Relaxed crystal structures

Li2MnSiS4 (I-4), relaxed in r2SCAN:
{"group": "I-4", "cell": {"a": 5.567, "c": 10.34}, "sites": [["Li", "2a", 0, 0, 0], ["Li", "2c", 0, 0.5, 0.25], ["Mn", "2b", 0, 0, 0.5], ["Si", "2d", 0, 0.5, 0.75], ["S", "8g", 0.2229, 0.2768, 0.6326]]}

K2Mn3S4 (P2/c), relaxed in r2SCAN:
{"group": "P2/c", "cell": {"a": 7.213, "b": 5.719, "c": 11.077, "beta": 112.48}, "sites": [["K", "2f", 0.5, 0.5127, 0.25], ["K", "2d", 0.5, 0, 0], ["Mn", "2e", 0, 0.2496, 0.25], ["Mn", "4g", -0.0006, 0.2499, 0.5134], ["S", "4g", 0.2088, 0.4756, 0.4347], ["S", "4g", 0.2089, 0.0237, 0.1693]]}

KMn4AsS3 (Amm2), relaxed in r2SCAN:
{"group": "Amm2", "cell": {"a": 5.72, "b": 5.721, "c": 13.953}, "sites": [["K", "2a", 0, 0, 0.75], ["Mn", "8f", 0.2488, 0.2473, 0], ["As", "2a", 0, 0, 0.1067], ["S", "2b", 0.5, 0, 0.5913], ["S", "2b", 0.5, 0, 0.9044], ["S", "2a", 0, 0, 0.4058]]}

NaMn4AsS3 (Pmm2), relaxed in r2SCAN:
{"group": "Pmm2", "cell": {"a": 5.725, "b": 5.743, "c": 6.866}, "sites": [["Na", "1c", 0.5, 0, 0.362], ["Mn", "4i", 0.2443, 0.2499, -0.0502], ["As", "1a", 0, 0, 0.1709], ["S", "1d", 0.5, 0.5, 0.1356], ["S", "1c", 0.5, 0, 0.764], ["S", "1b", 0, 0.5, 0.7593]]}

KMn3AsS2 (Immm), relaxed in r2SCAN:
{"group": "Immm", "cell": {"a": 12.137, "b": 4.079, "c": 13.842}, "sites": [["K", "4e", 0.3214, 0, 0], ["Mn", "4j", 0.5, 0, 0.2514], ["Mn", "8m", 0.165, 0, 0.2481], ["As", "4i", 0, 0, 0.3555], ["S", "8m", 0.3299, 0, 0.3454]]}

K2Mn4GeS3 (Amm2), relaxed in r2SCAN:
{"group": "Amm2", "cell": {"a": 5.749, "b": 5.747, "c": 13.651}, "sites": [["K", "2a", 0, 0, 0.75], ["K", "2b", 0.5, 0, 0.2483], ["Mn", "8f", 0.2448, 0.2441, -0.0004], ["Ge", "2a", 0, 0, 0.1118], ["S", "2b", 0.5, 0, 0.5913], ["S", "2b", 0.5, 0, 0.8977], ["S", "2a", 0, 0, 0.4013]]}

KMn4AsS3 (Cmmm), relaxed in r2SCAN:
{"group": "Cmmm", "cell": {"a": 5.801, "b": 23.746, "c": 5.801}, "sites": [["K", "2b", 0.5, 0, 0], ["K", "2d", 0, 0, 0.5], ["Mn", "16r", 0.2477, 0.1453, 0.2477], ["As", "4i", 0, 0.0823, 0], ["S", "4j", 0, 0.5899, 0.5], ["S", "4i", 0, 0.6972, 0], ["S", "4j", 0, 0.1972, 0.5]]}

KMn4AsS3 (P4/mmm), relaxed in r2SCAN:
{"group": "P4/mmm", "cell": {"a": 5.772, "c": 13.496}, "sites": [["K", "2f", 0, 0.5, 0], ["Mn", "8r", 0.2478, 0.2478, 0.2562], ["As", "2g", 0, 0, 0.1449], ["S", "2h", 0.5, 0.5, 0.1583], ["S", "4i", 0, 0.5, 0.3489]]}

TlMn4AsS3 (Amm2), relaxed in r2SCAN:
{"group": "Amm2", "cell": {"a": 5.751, "b": 5.722, "c": 13.661}, "sites": [["Tl", "2a", 0, 0, 0.746], ["Mn", "8f", 0.2488, 0.2469, 0.0056], ["As", "2a", 0, 0, 0.1155], ["S", "2b", 0.5, 0, 0.5982], ["S", "2b", 0.5, 0, 0.9093], ["S", "2a", 0, 0, 0.4116]]}
